Relaxed crystal structures

LaGdO2Br2 (P4mm), relaxed in r2SCAN+rVV10:
{"group": "P4mm", "cell": {"a": 4.017, "c": 7.664}, "sites": [["La", "1a", 0, 0, 0], ["Gd", "1b", 0.5, 0.5, 0.3076], ["O", "2c", 0.5, 0, 0.1641], ["Br", "1a", 0, 0, 0.5104], ["Br", "1b", 0.5, 0.5, 0.8005]]}

Gd(OH)2Cl (P21/m), relaxed in r2SCAN+rVV10:
{"group": "P2_1/m", "cell": {"a": 6.075, "b": 3.753, "c": 6.7, "beta": 112.15}, "sites": [["Gd", "2e", 0.8073, 0.25, 0.1304], ["O", "2e", 0.072, 0.75, 0.165], ["O", "2e", 0.3984, 0.25, 0.0827], ["Cl", "2e", 0.7432, 0.75, 0.4391], ["H", "2e", 0.1972, 0.75, 0.3066], ["H", "2e", 0.3838, 0.25, 0.2215]]}

Gd(NH2)F2 (P21/m), relaxed in r2SCAN+rVV10:
{"group": "P2_1/m", "cell": {"a": 6.355, "b": 3.649, "c": 6.254, "beta": 124.69}, "sites": [["Gd", "2e", 0.3279, 0.25, 0.6614], ["N", "2e", 0.3448, 0.25, 0.2851], ["F", "2e", 0.6801, 0.25, 0.0976], ["F", "2e", 0.9284, 0.25, 0.597], ["H", "4f", 0.2291, 0.0395, 0.17]]}

LiGdN2H2 (R-3m), relaxed in r2SCAN+rVV10:
{"group": "R-3m", "cell": {"a": 3.606, "c": 15.529}, "sites": [["Gd", "3a", 0, 0, 0], ["Li", "3b", 0, 0, 0.5], ["N", "6c", 0, 0, 0.2513], ["H", "6c", 0, 0, 0.1853]]}
